Relaxed surfaces of WO3 (P63cm)

Miller indices refer to the conventional cell with roughly a = 7.4 Å, c = 7.7 Å. A slab's termination, or an adsorbate's site, needn't be the most stable one. Unless it was free, the lattice is the bulk crystal's, which may come from another functional.

A (10-10) slab (36 O and 12 W atoms), relaxed in r2SCAN+rVV10 with the first 12 atoms held:
48
Lattice="7.3726 0 0 0 7.6439 0 0 0 27.5097" pbc="T T F"
O 1.321 1.909 12.429
O 6.018 1.909 12.369
O 1.355 5.731 12.369
O 6.052 5.731 12.429
O 0.022 0.024 13.755
W 7.154 2.075 13.755
O 7.35 3.846 13.755
W 0.218 5.897 13.755
O 1.321 1.909 15.081
O 6.018 1.909 15.14
O 1.355 5.731 15.14
O 6.052 5.731 15.081
O 3.691 0.148 6.639
W 3.7 0.07 8.319
O 2.354 6.336 8.727
O 4.984 1.474 8.834
O 4.937 6.419 8.819
O 2.447 1.359 8.972
O 0.014 1.774 10.124
O 7.315 5.915 10.093
O 5.636 3.867 10.295
W 5.648 2.091 10.437
O 1.713 3.844 10.356
W 1.726 5.941 10.42
W 1.966 2.092 10.725
W 5.39 5.959 10.748
O 5.305 0.073 10.938
O 1.937 7.624 10.91
O 3.641 5.532 10.972
O 3.721 2.18 11.114
O 3.652 6.002 16.396
O 3.732 1.71 16.538
O 5.436 3.802 16.599
O 2.067 3.895 16.571
W 1.982 2.138 16.762
W 5.406 5.914 16.785
W 5.647 2.119 17.089
W 1.724 5.913 17.073
O 1.737 0.045 17.215
O 5.66 0.022 17.154
O 0.057 2.093 17.417
O 7.359 5.595 17.386
O 4.925 5.181 18.537
O 2.435 2.597 18.691
O 2.389 5.295 18.675
O 5.019 2.514 18.782
W 3.672 3.892 19.191
O 3.681 3.97 20.87

A (11-20) slab (54 O and 18 W atoms), relaxed in r2SCAN+rVV10:
72
Lattice="7.6439 0 0 0 12.7697 0 0 0 25.8673" pbc="T T F"
O 4.736 6.385 6.72
O 6.678 2.738 7.292
O 6.678 10.031 7.292
W 4.817 6.385 8.398
O 5.996 5.006 8.784
O 5.996 7.764 8.784
W 6.424 3.047 8.932
O 3.363 5.057 8.867
O 3.363 7.712 8.867
W 6.424 9.722 8.932
O 1.022 3.469 8.988
O 1.022 9.301 8.988
O 4.588 2.839 9.06
O 4.588 9.931 9.06
W 2.736 3.426 9.484
W 2.736 9.344 9.484
O 6.784 1.387 9.694
O 6.784 11.383 9.694
O 2.622 1.434 9.785
O 2.622 11.335 9.785
O 4.711 0 10.802
W 2.939 0 10.901
O 6.736 3.732 10.99
O 6.736 9.038 10.99
W 6.783 0 11.139
O 2.714 3.777 11.183
O 2.714 8.993 11.183
O 0.907 0 11.257
O 6.489 1.401 12.309
O 6.489 11.368 12.309
O 2.938 1.365 12.397
O 2.938 11.405 12.397
W 6.802 3.343 12.703
W 6.802 9.426 12.703
O 0.914 3.055 12.948
O 4.736 3.33 12.919
O 4.736 9.44 12.919
O 0.914 9.714 12.948
W 2.98 3.042 13.164
W 2.98 9.728 13.164
O 6.759 5.02 13.471
O 6.759 7.75 13.471
O 2.667 4.984 13.558
O 2.667 7.786 13.558
O 4.729 6.385 14.61
O 6.536 2.608 14.684
W 2.961 6.385 14.728
O 6.536 10.162 14.684
O 2.914 2.653 14.877
O 2.914 10.117 14.877
W 6.761 6.385 14.966
O 0.889 6.385 15.065
O 6.444 4.951 16.083
O 6.444 7.819 16.083
O 2.962 4.998 16.173
O 2.962 7.772 16.173
W 6.558 2.959 16.384
W 6.558 9.811 16.384
O 0.766 3.546 16.807
O 0.766 9.224 16.807
O 4.844 2.916 16.88
W 2.602 3.337 16.936
W 2.602 9.432 16.936
O 4.844 9.854 16.88
O 7.185 1.327 17
O 7.185 11.442 17
O 2.174 1.379 17.083
O 2.174 11.391 17.083
W 0.995 0 17.469
O 2.856 3.646 18.575
O 2.856 9.123 18.575
O 0.914 0 19.147

A (10-10) slab (54 O and 18 W atoms), relaxed in r2SCAN+rVV10 with the first 28 atoms held:
72
Lattice="7.3726 0 0 0 7.6439 0 0 0 33.8946" pbc="T T F"
O 0.022 0.024 13.755
W 7.154 2.075 13.755
O 7.35 3.846 13.755
W 0.218 5.897 13.755
O 1.321 1.909 15.081
O 6.018 1.909 15.14
O 1.355 5.731 15.14
O 6.052 5.731 15.081
O 3.721 1.909 16.467
O 3.652 5.731 16.467
W 1.952 2.075 16.758
W 5.42 5.897 16.758
O 5.518 0.024 16.928
O 1.854 3.846 16.928
O 1.832 0.024 16.966
O 5.541 3.846 16.966
W 5.639 2.075 17.136
W 1.734 5.897 17.136
O 0.034 1.909 17.428
O 7.338 5.731 17.428
O 2.331 1.909 18.754
O 5.007 1.909 18.813
O 2.366 5.731 18.813
O 5.041 5.731 18.754
O 3.708 0.024 20.14
W 3.468 2.075 20.14
O 3.664 3.846 20.14
W 3.905 5.897 20.14
O 3.686 0.097 6.638
W 3.691 0.046 8.32
O 4.961 1.437 8.846
O 2.355 6.325 8.775
O 4.934 6.416 8.85
O 2.413 1.315 8.957
O 7.369 1.978 10.074
O 7.316 5.7 10.071
O 1.921 3.849 10.306
O 5.416 3.875 10.271
W 5.62 2.113 10.437
W 1.695 5.928 10.452
W 1.963 2.092 10.69
W 5.413 5.956 10.758
O 5.599 0.064 10.941
O 1.664 7.63 10.914
O 3.704 1.958 11.135
O 3.639 5.755 11.058
O 1.271 2.05 12.375
O 5.985 2.062 12.364
O 1.366 5.592 12.404
O 6.084 5.607 12.418
O 2.32 1.77 21.491
O 4.975 1.785 21.477
O 2.416 5.872 21.519
O 5.074 5.884 21.531
O 0.048 1.933 22.836
O 7.355 5.78 22.76
O 2.022 3.808 22.98
O 5.459 3.886 22.953
W 5.646 2.134 23.136
W 1.723 5.914 23.204
W 1.991 2.106 23.443
W 5.439 5.934 23.458
O 1.766 0.027 23.588
O 5.643 0.054 23.623
O 3.742 1.878 23.824
O 3.69 5.8 23.821
O 1.273 5.137 24.937
O 6.125 2.594 25.044
O 6.098 5.259 25.048
O 1.331 2.503 25.119
W 7.368 3.868 25.575
O 0 3.919 27.257
